Relaxed surfaces of CuIn3Se5 (C2221)

Miller indices refer to the conventional cell with roughly a = 5.8 Å, b = 29.2 Å, c = 5.8 Å. A slab's termination, or an adsorbate's site, needn't be the most stable one. Unless it was free, the lattice is the bulk crystal's, which may come from another functional.

A (130) slab with O added as an adsorbate (4 Cu, 12 In, 1 O and 20 Se atoms), relaxed in r2SCAN with the first 23 atoms held:
37
Lattice="5.8204 0 0 0 16.9202 0 0 0 23.9185" pbc="T T F"
Se 2.564 12.344 5.953
Se 5.744 1.876 6.188
Se 2.936 8.372 6.927
Cu 1.868 10.447 7.09
Se 0.126 14.654 7.181
In 4.645 16.884 7.362
Se 3.052 4.258 7.712
In 4.306 12.539 7.69
In 1.815 6.441 8.158
In 1.262 2.478 8.301
Se 0.16 10.852 8.694
Se 2.819 0.382 9.102
In 4.327 8.937 9.079
In 1.453 15.073 9.41
Se 5.619 6.688 9.709
Cu 4.17 4.683 9.828
Se 2.881 13.031 10.022
Se 5.554 2.756 10.357
Se 2.643 9.229 11.062
Se 5.791 15.875 11.397
Cu 1.26 7.302 11.591
Se 2.708 5.297 11.709
In 4.363 13.832 12.009
Se 5.596 11.518 12.146
In 1.463 2.985 12.311
Se 3.163 1.092 12.632
O 2.364 13.827 13.03
In 4.135 9.507 13.147
In 4.752 5.52 13.226
In 1.91 15.873 13.508
Se 0.114 7.721 13.724
In 1.687 12.036 13.703
Cu 4.916 1.518 14.117
Se 0.093 3.608 14.471
Se 4.285 14.873 14.718
Se 2.885 10.453 15.2
Se 0.037 16.587 15.232

A (130) slab with O added as an adsorbate (4 Cu, 12 In, 1 O and 20 Se atoms), relaxed in r2SCAN with the first 23 atoms held:
37
Lattice="5.8204 0 0 0 16.9202 0 0 0 23.9185" pbc="T T F"
Se 2.564 12.344 5.953
Se 5.744 1.876 6.188
Se 2.936 8.372 6.927
Cu 1.868 10.447 7.09
Se 0.126 14.654 7.181
In 4.645 16.884 7.362
Se 3.052 4.258 7.712
In 4.306 12.539 7.69
In 1.815 6.441 8.158
In 1.262 2.478 8.301
Se 0.16 10.852 8.694
Se 2.819 0.382 9.102
In 4.327 8.937 9.079
In 1.453 15.073 9.41
Se 5.619 6.688 9.709
Cu 4.17 4.683 9.828
Se 2.881 13.031 10.022
Se 5.554 2.756 10.357
Se 2.643 9.229 11.062
Se 5.791 15.875 11.397
Cu 1.26 7.302 11.591
Se 2.708 5.297 11.709
In 4.363 13.832 12.009
In 1.47 2.993 12.306
Se 5.733 11.61 12.358
Se 3.092 1.051 12.737
In 4.738 5.337 13.246
In 3.806 9.028 13.378
O 4.393 11.102 13.492
Se 0.063 7.556 13.708
In 1.409 16.273 13.735
In 2.182 11.821 14.009
Cu 4.807 1.384 14.344
Se 3.145 14.204 14.268
Se 0.071 3.455 14.484
Se 2.226 9.676 15.316
Se 5.535 16.453 15.521

A (130) slab with S added as an adsorbate (4 Cu, 12 In, 1 S and 20 Se atoms), relaxed in r2SCAN with the first 23 atoms held:
37
Lattice="5.8204 0 0 0 16.9202 0 0 0 23.9185" pbc="T T F"
Se 2.564 12.344 5.953
Se 5.744 1.876 6.188
Se 2.936 8.372 6.927
Cu 1.868 10.447 7.09
Se 0.126 14.654 7.181
In 4.645 16.884 7.362
Se 3.052 4.258 7.712
In 4.306 12.539 7.69
In 1.815 6.441 8.158
In 1.262 2.478 8.301
Se 0.16 10.852 8.694
Se 2.819 0.382 9.102
In 4.327 8.937 9.079
In 1.453 15.073 9.41
Se 5.619 6.688 9.709
Cu 4.17 4.683 9.828
Se 2.881 13.031 10.022
Se 5.554 2.756 10.357
Se 2.643 9.229 11.062
Se 5.791 15.875 11.397
Cu 1.26 7.302 11.591
Se 2.708 5.297 11.709
In 4.363 13.832 12.009
Se 0.156 11.706 12.138
In 1.402 3.055 12.352
Se 3.071 1.162 12.714
In 4.398 9.726 12.869
In 4.75 5.618 13.227
Se 0.159 7.823 13.682
In 1.409 16.376 13.721
Se 2.957 14.262 14.227
Cu 4.779 1.609 14.313
In 1.298 12.207 14.445
Se 0.019 3.685 14.492
Se 3.49 10.59 15.244
Se 5.466 16.624 15.433
S 5.18 11.809 16.042

A (130) slab with S added as an adsorbate (4 Cu, 12 In, 1 S and 20 Se atoms), relaxed in r2SCAN with the first 23 atoms held:
37
Lattice="5.8204 0 0 0 16.9202 0 0 0 23.9185" pbc="T T F"
Se 2.564 12.344 5.953
Se 5.744 1.876 6.188
Se 2.936 8.372 6.927
Cu 1.868 10.447 7.09
Se 0.126 14.654 7.181
In 4.645 16.884 7.362
Se 3.052 4.258 7.712
In 4.306 12.539 7.69
In 1.815 6.441 8.158
In 1.262 2.478 8.301
Se 0.16 10.852 8.694
Se 2.819 0.382 9.102
In 4.327 8.937 9.079
In 1.453 15.073 9.41
Se 5.619 6.688 9.709
Cu 4.17 4.683 9.828
Se 2.881 13.031 10.022
Se 5.554 2.756 10.357
Se 2.643 9.229 11.062
Se 5.791 15.875 11.397
Cu 1.26 7.302 11.591
Se 2.708 5.297 11.709
In 4.363 13.832 12.009
In 1.46 3.086 12.265
Se 5.688 11.592 12.366
Se 3.086 1.118 12.707
In 4.15 9.411 13.142
In 4.431 5.39 13.72
Se 0.042 7.562 13.69
In 1.34 16.435 13.696
In 1.74 11.997 14.038
Se 2.942 14.292 14.209
Cu 4.32 2.092 14.604
Se 0.456 3.577 14.651
S 3.171 3.871 15.242
Se 2.84 10.124 15.245
Se 5.374 0.071 15.33

A (130) slab with S added as an adsorbate (4 Cu, 12 In, 1 S and 20 Se atoms), relaxed in r2SCAN with the first 23 atoms held:
37
Lattice="5.8204 0 0 0 16.9202 0 0 0 23.9185" pbc="T T F"
Se 2.564 12.344 5.953
Se 5.744 1.876 6.188
Se 2.936 8.372 6.927
Cu 1.868 10.447 7.09
Se 0.126 14.654 7.181
In 4.645 16.884 7.362
Se 3.052 4.258 7.712
In 4.306 12.539 7.69
In 1.815 6.441 8.158
In 1.262 2.478 8.301
Se 0.16 10.852 8.694
Se 2.819 0.382 9.102
In 4.327 8.937 9.079
In 1.453 15.073 9.41
Se 5.619 6.688 9.709
Cu 4.17 4.683 9.828
Se 2.881 13.031 10.022
Se 5.554 2.756 10.357
Se 2.643 9.229 11.062
Se 5.791 15.875 11.397
Cu 1.26 7.302 11.591
Se 2.708 5.297 11.709
In 4.363 13.832 12.009
In 1.404 3.044 12.316
Se 5.729 11.565 12.281
Se 3.043 1.11 12.66
In 4.177 9.501 13.112
In 4.752 5.578 13.208
Se 0.16 7.736 13.72
In 1.673 11.92 14.057
Se 3.153 14.005 14.336
Cu 4.511 1.901 14.351
Se 0.108 3.702 14.503
In 2.156 16.519 14.574
Se 2.812 10.033 15.233
Se 0.048 15.813 15.897
S 4.219 0.397 16.007

A (130) slab with S added as an adsorbate (4 Cu, 12 In, 1 S and 20 Se atoms), relaxed in r2SCAN with the first 23 atoms held:
37
Lattice="5.8204 0 0 0 16.9202 0 0 0 23.9185" pbc="T T F"
Se 2.564 12.344 5.953
Se 5.744 1.876 6.188
Se 2.936 8.372 6.927
Cu 1.868 10.447 7.09
Se 0.126 14.654 7.181
In 4.645 16.884 7.362
Se 3.052 4.258 7.712
In 4.306 12.539 7.69
In 1.815 6.441 8.158
In 1.262 2.478 8.301
Se 0.16 10.852 8.694
Se 2.819 0.382 9.102
In 4.327 8.937 9.079
In 1.453 15.073 9.41
Se 5.619 6.688 9.709
Cu 4.17 4.683 9.828
Se 2.881 13.031 10.022
Se 5.554 2.756 10.357
Se 2.643 9.229 11.062
Se 5.791 15.875 11.397
Cu 1.26 7.302 11.591
Se 2.708 5.297 11.709
In 4.363 13.832 12.009
Se 5.729 11.593 12.275
In 1.385 3.085 12.359
Se 3.052 1.156 12.767
In 4.167 9.531 13.116
In 4.773 5.613 13.189
Se 0.161 7.786 13.708
In 1.429 16.335 13.754
In 1.691 11.97 14.064
Se 3.029 14.178 14.228
Se 5.787 3.667 14.465
Cu 4.311 1.803 14.619
Se 2.838 10.091 15.243
Se 5.627 15.867 15.655
S 4.851 0.822 16.484

A (130) slab (4 Cu, 12 In and 20 Se atoms), relaxed in r2SCAN with the first 23 atoms held:
36
Lattice="5.8204 0 0 0 16.9202 0 0 0 23.9185" pbc="T T F"
Se 2.564 12.344 5.953
Se 5.744 1.876 6.188
Se 2.936 8.372 6.927
Cu 1.868 10.447 7.09
Se 0.126 14.654 7.181
In 4.645 16.884 7.362
Se 3.052 4.258 7.712
In 4.306 12.539 7.69
In 1.815 6.441 8.158
In 1.262 2.478 8.301
Se 0.16 10.852 8.694
Se 2.819 0.382 9.102
In 4.327 8.937 9.079
In 1.453 15.073 9.41
Se 5.619 6.688 9.709
Cu 4.17 4.683 9.828
Se 2.881 13.031 10.022
Se 5.554 2.756 10.357
Se 2.643 9.229 11.062
Se 5.791 15.875 11.397
Cu 1.26 7.302 11.591
Se 2.708 5.297 11.709
In 4.363 13.832 12.009
In 1.415 3.048 12.341
Se 5.732 11.603 12.308
Se 3.07 1.133 12.723
In 4.172 9.509 13.116
In 4.727 5.544 13.258
Se 0.141 7.73 13.705
In 1.399 16.364 13.732
In 1.732 12.02 14.049
Se 3.037 14.247 14.236
Cu 4.778 1.53 14.326
Se 0.021 3.613 14.493
Se 2.85 10.125 15.234
Se 5.481 16.562 15.469

A (130) slab (4 Cu, 12 In and 20 Se atoms), relaxed in HSE06+D4 with the first 23 atoms held:
36
Lattice="5.8204 0 0 0 16.9202 0 0 0 23.9185" pbc="T T F"
Se 2.564 12.344 5.953
Se 5.744 1.876 6.188
Se 2.936 8.372 6.927
Cu 1.868 10.447 7.09
Se 0.126 14.654 7.181
In 4.645 16.884 7.362
Se 3.052 4.258 7.712
In 4.306 12.539 7.69
In 1.815 6.441 8.158
In 1.262 2.478 8.301
Se 0.16 10.852 8.694
Se 2.819 0.382 9.102
In 4.327 8.937 9.079
In 1.453 15.073 9.41
Se 5.619 6.688 9.709
Cu 4.17 4.683 9.828
Se 2.881 13.031 10.022
Se 5.554 2.756 10.357
Se 2.643 9.229 11.062
Se 5.791 15.875 11.397
Cu 1.26 7.302 11.591
Se 2.708 5.297 11.709
In 4.363 13.832 12.009
Se 5.729 11.606 12.236
In 1.427 3.055 12.296
Se 3.047 1.121 12.596
In 4.189 9.521 13.074
In 4.731 5.552 13.212
Se 0.109 7.73 13.704
In 1.414 16.383 13.679
In 1.731 12.035 13.945
Cu 4.74 1.527 14.232
Se 3.021 14.248 14.193
Se 0.026 3.626 14.414
Se 2.809 10.138 15.142
Se 5.479 16.542 15.381

A (130) slab with O added as an adsorbate (4 Cu, 12 In, 1 O and 20 Se atoms), relaxed in HSE06+D4 with the first 23 atoms held:
37
Lattice="5.8204 0 0 0 16.9202 0 0 0 23.9185" pbc="T T F"
Se 2.564 12.344 5.953
Se 5.744 1.876 6.188
Se 2.936 8.372 6.927
Cu 1.868 10.447 7.09
Se 0.126 14.654 7.181
In 4.645 16.884 7.362
Se 3.052 4.258 7.712
In 4.306 12.539 7.69
In 1.815 6.441 8.158
In 1.262 2.478 8.301
Se 0.16 10.852 8.694
Se 2.819 0.382 9.102
In 4.327 8.937 9.079
In 1.453 15.073 9.41
Se 5.619 6.688 9.709
Cu 4.17 4.683 9.828
Se 2.881 13.031 10.022
Se 5.554 2.756 10.357
Se 2.643 9.229 11.062
Se 5.791 15.875 11.397
Cu 1.26 7.302 11.591
Se 2.708 5.297 11.709
In 4.363 13.832 12.009
Se 5.584 11.523 12.073
In 1.478 2.992 12.263
Se 3.135 1.081 12.537
O 2.375 13.841 13.01
In 4.163 9.509 13.1
In 4.766 5.524 13.164
In 1.905 15.881 13.44
In 1.704 12.026 13.571
Se 0.09 7.716 13.722
Cu 4.891 1.538 14.024
Se 0.107 3.627 14.395
Se 4.287 14.905 14.652
Se 2.867 10.465 15.1
Se 0.056 16.58 15.156

A (130) slab with S added as an adsorbate (4 Cu, 12 In, 1 S and 20 Se atoms), relaxed in HSE06+D4 with the first 23 atoms held:
37
Lattice="5.8204 0 0 0 16.9202 0 0 0 23.9185" pbc="T T F"
Se 2.564 12.344 5.953
Se 5.744 1.876 6.188
Se 2.936 8.372 6.927
Cu 1.868 10.447 7.09
Se 0.126 14.654 7.181
In 4.645 16.884 7.362
Se 3.052 4.258 7.712
In 4.306 12.539 7.69
In 1.815 6.441 8.158
In 1.262 2.478 8.301
Se 0.16 10.852 8.694
Se 2.819 0.382 9.102
In 4.327 8.937 9.079
In 1.453 15.073 9.41
Se 5.619 6.688 9.709
Cu 4.17 4.683 9.828
Se 2.881 13.031 10.022
Se 5.554 2.756 10.357
Se 2.643 9.229 11.062
Se 5.791 15.875 11.397
Cu 1.26 7.302 11.591
Se 2.708 5.297 11.709
In 4.363 13.832 12.009
Se 0.167 11.713 12.057
In 1.409 3.067 12.309
Se 3.05 1.162 12.591
In 4.423 9.741 12.807
In 4.744 5.621 13.188
Se 0.113 7.821 13.673
In 1.424 16.407 13.669
Cu 4.742 1.601 14.226
Se 2.952 14.285 14.179
In 1.305 12.252 14.334
Se 0.024 3.702 14.419
Se 3.507 10.665 15.128
Se 5.471 16.601 15.351
S 5.172 11.922 15.9
